Relaxed structures: ZnGeO3

In ZnGeO3, one Ge atom in 8 was replaced by B, Sn or Bi. All runs used one cell of 40 atoms, in which the atoms and the lattice relaxed.

ZnGeO3 (Pnma), relaxed in r2SCAN+D3(BJ):
{"group": "Pnma", "cell": {"a": 5.061, "b": 7.29, "c": 4.977}, "sites": [["Ge", "4a", 0, 0, 0], ["O", "4c", 0.0578, 0.75, 0.1145], ["O", "8d", 0.1909, 0.5609, 0.6849], ["Zn", "4c", 0.0402, 0.25, 0.4947]]}

B substituting for Ge in ZnGeO3 (Pnma), 1 in 8, spin-polarized, relaxed in r2SCAN:
40
Lattice="-4.927 -0.0115 -5.023 5.0659 -0.0329 -5.1661 0.0141 -7.3287 -0.032" pbc="T T T"
O -0.821 -4.18 -8.619
O -0.928 -6.964 -8.314
Zn -0.002 -1.564 -7.872
Zn 0.291 -5.596 -7.695
Ge -2.335 -3.709 -7.609
Ge 2.597 -3.734 -7.623
Ge -2.468 -0.054 -7.483
Ge 2.838 -7.363 -7.433
O 2.275 -5.57 -7.143
O -2.775 -5.532 -7.023
O 1.014 -3.247 -6.826
O 1.166 -0.483 -6.665
O 3.526 -3.12 -6.087
O -1.436 -3.338 -5.999
O 3.763 -0.365 -5.872
O -1.597 -0.461 -5.846
O -0.213 -5.556 -5.691
Ge 0.156 -3.738 -5.22
Ge 0.072 -7.335 -5.127
Zn 2.429 -1.802 -5.061
Zn -2.356 -5.608 -5.034
Zn -2.473 -2.011 -4.978
Zn 3.043 -5.735 -4.827
O -4.038 -6.777 -4.712
O 0.376 -1.851 -4.619
O -4.528 -1.746 -4.639
O 1.587 -6.961 -4.165
O 1.628 -4.16 -4.215
O -3.337 -4.058 -4.13
O -1.075 -6.72 -3.562
O -0.875 -3.973 -3.415
O 2.883 -1.89 -3.116
O -2.144 -1.708 -3.026
Zn -0.101 -2.083 -2.722
Zn 0.212 -5.431 -2.59
O 0.801 -0.547 -1.776
O 1.06 -3.217 -1.627
O -0.341 -5.286 -0.668
B 0.199 -0.448 -0.442
Ge 0.034 -3.604 -0.054

B substituting for Ge in ZnGeO3 (Pnma), 1 in 8, spin-polarized, relaxed in PBEsol:
40
Lattice="-4.926 -0.0149 -5.0343 5.0694 -0.0311 -5.182 0.0103 -7.3449 -0.0332" pbc="T T T"
O -0.813 -4.21 -8.643
O -0.918 -6.988 -8.336
Zn 0.005 -1.572 -7.894
Zn 0.287 -5.614 -7.708
Ge -2.333 -3.722 -7.63
Ge 2.6 -3.741 -7.647
Ge 2.839 -7.38 -7.455
Ge -2.465 -0.057 -7.499
O 2.257 -5.584 -7.159
O -2.79 -5.544 -7.037
O 1.004 -3.252 -6.859
O 1.171 -0.502 -6.681
O 3.522 -3.113 -6.099
O -1.438 -3.337 -6.012
O 3.767 -0.362 -5.879
O -1.609 -0.468 -5.85
O -0.232 -5.572 -5.713
Ge 0.159 -3.748 -5.234
Ge 0.069 -7.353 -5.14
Zn 2.435 -1.794 -5.073
Zn -2.368 -5.64 -5.047
Zn -2.477 -2.023 -4.989
Zn 3.041 -5.744 -4.84
O -4.046 -6.785 -4.726
O 0.395 -1.858 -4.625
O -4.519 -1.743 -4.647
O 1.596 -6.975 -4.183
O 1.641 -4.183 -4.236
O -3.323 -4.071 -4.154
O -1.08 -6.72 -3.576
O -0.861 -3.982 -3.417
O 2.9 -1.896 -3.132
O -2.128 -1.718 -3.041
Zn -0.099 -2.085 -2.733
Zn 0.204 -5.445 -2.592
O 0.787 -0.539 -1.789
O 1.062 -3.207 -1.63
O -0.364 -5.294 -0.679
B 0.202 -0.443 -0.444
Ge 0.033 -3.61 -0.052

B substituting for Ge in ZnGeO3 (Pnma), 1 in 8, spin-polarized, relaxed in r2SCAN+D3(BJ):
40
Lattice="-4.917 -0.0138 -5.001 5.0541 -0.0326 -5.142 0.0122 -7.304 -0.0335" pbc="T T T"
O 0.528 -1.776 -9.753
O -0.813 -4.16 -8.581
O -0.928 -6.944 -8.285
Zn -0.011 -1.58 -7.821
Zn 0.292 -5.584 -7.67
Ge -2.334 -3.701 -7.579
Ge 2.592 -3.72 -7.592
Ge -2.463 -0.055 -7.455
Ge 2.824 -7.342 -7.402
O 2.273 -5.55 -7.104
O -2.767 -5.511 -6.992
O 1.014 -3.234 -6.79
O 1.161 -0.482 -6.636
O 3.524 -3.108 -6.067
O -1.433 -3.323 -5.978
O -1.597 -0.462 -5.823
O 3.751 -0.365 -5.842
O -0.214 -5.539 -5.669
Ge 0.15 -3.726 -5.189
Ge 0.065 -7.313 -5.105
Zn -2.346 -5.592 -5.012
Zn -2.479 -2.007 -4.965
Zn 2.418 -1.804 -5.044
Zn 3.027 -5.713 -4.818
O -4.025 -6.753 -4.68
O 0.37 -1.843 -4.595
O 1.635 -4.14 -4.204
O 1.573 -6.928 -4.143
O -3.327 -4.048 -4.112
O -1.079 -6.702 -3.55
O -0.865 -3.968 -3.408
O 2.868 -1.882 -3.105
O -2.142 -1.709 -3.018
Zn -0.106 -2.072 -2.702
Zn 0.213 -5.426 -2.579
O 0.796 -0.536 -1.766
O 1.059 -3.201 -1.615
O -0.338 -5.271 -0.666
B 0.197 -0.444 -0.433
Ge 0.034 -3.591 -0.049

Sn substituting for Ge in ZnGeO3 (Pnma), 1 in 8, relaxed in r2SCAN:
40
Lattice="-5.1177 0.0334 -5.0364 5.1014 -0.0418 -5.02 0.0549 -7.3834 -0.0062" pbc="T T T"
O 0.339 -1.948 -9.44
O -0.986 -4.149 -8.48
O -0.976 -6.86 -8.392
Zn 0.232 -5.49 -7.528
Zn -0.199 -1.882 -7.483
O -2.865 -5.522 -6.969
O 2.289 -5.537 -6.957
O 0.912 -0.428 -6.654
O 0.995 -3.268 -6.606
O -1.549 -3.251 -5.97
O 3.564 -3.233 -5.972
O 3.405 -0.5 -5.985
O -1.597 -0.445 -5.934
O -0.278 -5.53 -5.582
Zn -2.705 -1.87 -5.054
Zn -2.304 -5.484 -5.026
Zn 2.743 -5.522 -5.009
Ge 0.019 -3.696 -5.031
Zn 2.343 -1.908 -5.037
Ge -0.008 -0.004 -5.028
O 0.317 -1.862 -4.481
O -3.366 -6.892 -4.078
O 1.636 -6.947 -4.128
O -3.525 -4.158 -4.09
O 1.588 -4.141 -4.093
O -0.956 -4.124 -3.457
O -0.874 -6.964 -3.409
O -2.25 -1.855 -3.106
O 2.904 -1.87 -3.094
Zn 0.238 -5.51 -2.58
Ge -2.531 -3.675 -2.521
Ge 2.578 -3.713 -2.513
Zn -0.194 -1.902 -2.535
Ge -2.559 0.017 -2.518
Ge 2.551 -0.021 -2.51
O 1.014 -0.532 -1.671
O 1.024 -3.243 -1.583
O -0.301 -5.444 -0.623
Ge 0.027 -3.692 -0.003
Sn 0 0 0

Sn substituting for Ge in ZnGeO3 (Pnma), 1 in 8, relaxed in PBEsol:
40
Lattice="-5.1182 0.0336 -5.0533 5.1 -0.0426 -5.0351 0.0554 -7.4089 -0.0066" pbc="T T T"
O 0.361 -1.953 -9.464
O -0.977 -4.166 -8.496
O -0.972 -6.87 -8.417
Zn 0.231 -5.509 -7.547
Zn -0.198 -1.888 -7.511
O 2.266 -5.556 -6.975
O -2.885 -5.544 -6.987
O 0.901 -0.43 -6.687
O 0.986 -3.271 -6.635
O -1.561 -3.256 -5.979
O 3.559 -3.236 -5.984
O 3.392 -0.507 -5.991
O -1.602 -0.455 -5.95
O -0.299 -5.55 -5.604
Zn -2.705 -1.871 -5.065
Zn -2.309 -5.499 -5.05
Zn 2.742 -5.547 -5.03
Ge 0.019 -3.709 -5.048
Zn 2.346 -1.919 -5.045
Ge -0.009 -0.005 -5.044
O 0.337 -1.868 -4.491
O 1.639 -6.963 -4.145
O -3.355 -6.911 -4.104
O -3.522 -4.182 -4.111
O 1.598 -4.162 -4.116
O -0.949 -4.147 -3.46
O -0.864 -6.988 -3.408
O -2.229 -1.862 -3.12
O 2.923 -1.874 -3.108
Zn 0.236 -5.53 -2.584
Ge -2.531 -3.688 -2.53
Ge 2.578 -3.726 -2.521
Zn -0.193 -1.909 -2.548
Ge -2.559 0.017 -2.527
Ge 2.55 -0.021 -2.518
O 1.009 -0.548 -1.678
O 1.014 -3.252 -1.599
O -0.324 -5.464 -0.631
Ge 0.028 -3.704 -0.003
Sn 0 0 0

Sn substituting for Ge in ZnGeO3 (Pnma), 1 in 8, relaxed in r2SCAN+D3(BJ):
40
Lattice="-5.1059 0.0332 -5.0213 5.0895 -0.0412 -5.0048 0.0543 -7.3584 -0.0059" pbc="T T T"
O 0.337 -1.941 -9.408
O -0.983 -4.136 -8.455
O -0.972 -6.836 -8.365
Zn 0.237 -5.472 -7.507
Zn -0.204 -1.875 -7.457
O -2.857 -5.503 -6.946
O 2.285 -5.519 -6.934
O 0.991 -3.257 -6.587
O 0.909 -0.426 -6.634
O -1.546 -3.239 -5.952
O 3.554 -3.221 -5.954
O 3.396 -0.499 -5.966
O -1.595 -0.443 -5.917
O -0.276 -5.512 -5.565
Zn -2.295 -5.466 -5.009
Zn 2.743 -5.503 -4.991
Ge 0.019 -3.683 -5.016
Zn -2.705 -1.863 -5.041
Zn 2.333 -1.901 -5.023
Ge -0.008 -0.004 -5.013
O 0.314 -1.855 -4.467
O -3.358 -6.868 -4.067
O 1.633 -6.923 -4.115
O -3.516 -4.145 -4.078
O 1.584 -4.127 -4.08
O -0.871 -6.94 -3.398
O -0.953 -4.109 -3.445
O 2.895 -1.863 -3.086
O -2.247 -1.847 -3.098
Zn 0.242 -5.492 -2.575
Ge -2.526 -3.663 -2.514
Ge 2.572 -3.7 -2.505
Zn -0.199 -1.895 -2.525
Ge -2.553 0.017 -2.511
Ge 2.545 -0.021 -2.502
O 1.01 -0.531 -1.667
O 1.021 -3.23 -1.577
O -0.299 -5.426 -0.624
Ge 0.027 -3.679 -0.003
Sn 0 0 0

Bi substituting for Ge in ZnGeO3 (Pnma), 1 in 8, spin-polarized, relaxed in r2SCAN:
40
Lattice="-5.1681 0.0798 -5.0732 5.1373 -0.098 -5.042 0.129 -7.4678 -0.0132" pbc="T T T"
O 0.445 -2.071 -9.46
O -0.984 -4.159 -8.515
O -0.984 -6.805 -8.387
Zn 0.278 -5.497 -7.544
Zn -0.179 -1.941 -7.512
O -2.905 -5.582 -7.005
O 2.338 -5.593 -6.991
O 0.86 -0.405 -6.755
O 1.035 -3.319 -6.633
O -1.545 -3.305 -5.998
O 3.662 -3.244 -6.032
O -1.596 -0.456 -5.962
O 3.28 -0.537 -6.002
O -0.246 -5.585 -5.597
Zn -2.268 -5.467 -5.084
Ge 0.049 -3.743 -5.064
Zn -2.673 -1.877 -5.087
Ge -0.015 -0.009 -5.058
Zn 2.771 -5.609 -5.041
Zn 2.366 -2.018 -5.045
O 0.344 -1.901 -4.531
O 1.694 -7.03 -4.166
O -3.181 -6.949 -4.126
O -3.563 -4.242 -4.096
O 1.643 -4.181 -4.13
O -0.936 -4.167 -3.495
O -0.762 -7.081 -3.374
O -2.239 -1.893 -3.137
O 3.003 -1.904 -3.124
Zn 0.277 -5.545 -2.616
Zn -0.18 -1.989 -2.584
Ge 2.633 -3.783 -2.528
Ge -2.52 -3.694 -2.543
Ge -2.584 0.04 -2.537
Ge 2.569 -0.049 -2.521
O 1.082 -0.681 -1.741
O 1.082 -3.327 -1.613
O -0.347 -5.415 -0.668
Ge 0.065 -3.734 -0.007
Bi 0 0 0

Bi substituting for Ge in ZnGeO3 (Pnma), 1 in 8, spin-polarized, relaxed in PBEsol:
40
Lattice="-5.1682 0.0784 -5.0861 5.1404 -0.0985 -5.0579 0.1282 -7.4866 -0.0146" pbc="T T T"
O 0.473 -2.075 -9.488
O -0.964 -4.16 -8.52
O -0.988 -6.799 -8.423
Zn 0.277 -5.514 -7.564
Zn -0.173 -1.948 -7.544
O -2.922 -5.604 -7.02
O 2.319 -5.607 -7.01
O 0.852 -0.401 -6.793
O 1.033 -3.311 -6.656
O -1.563 -3.315 -5.999
O 3.668 -3.237 -6.05
O -1.589 -0.471 -5.984
O 3.263 -0.533 -6
O -0.262 -5.601 -5.62
Zn 2.769 -5.636 -5.063
Zn -2.272 -5.473 -5.104
Ge 0.05 -3.753 -5.079
Zn 2.372 -2.034 -5.054
Zn -2.669 -1.871 -5.096
Ge -0.014 -0.01 -5.072
O 0.362 -1.906 -4.538
O -3.162 -6.974 -4.158
O 1.69 -7.036 -4.175
O 1.664 -4.192 -4.16
O -3.567 -4.269 -4.109
O -0.933 -4.196 -3.503
O -0.751 -7.106 -3.366
O -2.218 -1.9 -3.148
O 3.022 -1.903 -3.139
Zn 0.274 -5.559 -2.615
Ge -2.52 -3.704 -2.55
Zn -0.177 -1.993 -2.595
Ge 2.634 -3.793 -2.536
Ge -2.584 0.039 -2.543
Ge 2.57 -0.049 -2.529
O 1.088 -0.707 -1.736
O 1.065 -3.347 -1.638
O -0.373 -5.431 -0.671
Ge 0.064 -3.743 -0.007
Bi 0 0 0

Bi substituting for Ge in ZnGeO3 (Pnma), 1 in 8, spin-polarized, relaxed in r2SCAN+D3(BJ):
40
Lattice="-5.1558 0.0784 -5.0561 5.1257 -0.0963 -5.0257 0.127 -7.4405 -0.0131" pbc="T T T"
O 0.443 -2.062 -9.424
O -0.982 -4.147 -8.489
O -0.981 -6.778 -8.36
Zn 0.283 -5.479 -7.521
Zn -0.184 -1.932 -7.483
O -2.897 -5.561 -6.98
O 2.333 -5.575 -6.967
O 0.858 -0.401 -6.733
O 1.032 -3.305 -6.612
O -1.541 -3.292 -5.979
O 3.652 -3.23 -6.012
O 3.271 -0.534 -5.979
O -1.593 -0.455 -5.945
O -0.244 -5.566 -5.579
Zn -2.259 -5.448 -5.065
Zn -2.674 -1.87 -5.074
Zn 2.771 -5.588 -5.021
Ge 0.048 -3.729 -5.047
Zn 2.356 -2.01 -5.029
Ge -0.015 -0.009 -5.041
O 0.341 -1.893 -4.515
O 1.69 -7.003 -4.15
O -3.174 -6.924 -4.116
O -3.555 -4.228 -4.083
O 1.638 -4.166 -4.116
O -0.935 -4.153 -3.483
O -0.761 -7.058 -3.362
O -2.236 -1.884 -3.127
O 2.994 -1.897 -3.115
Zn 0.281 -5.527 -2.611
Zn -0.186 -1.98 -2.574
Ge 2.626 -3.768 -2.519
Ge -2.514 -3.681 -2.535
Ge -2.578 0.039 -2.528
Ge 2.563 -0.048 -2.513
O 1.078 -0.681 -1.735
O 1.079 -3.312 -1.606
O -0.346 -5.397 -0.671
Ge 0.063 -3.72 -0.007
Bi 0 0 0
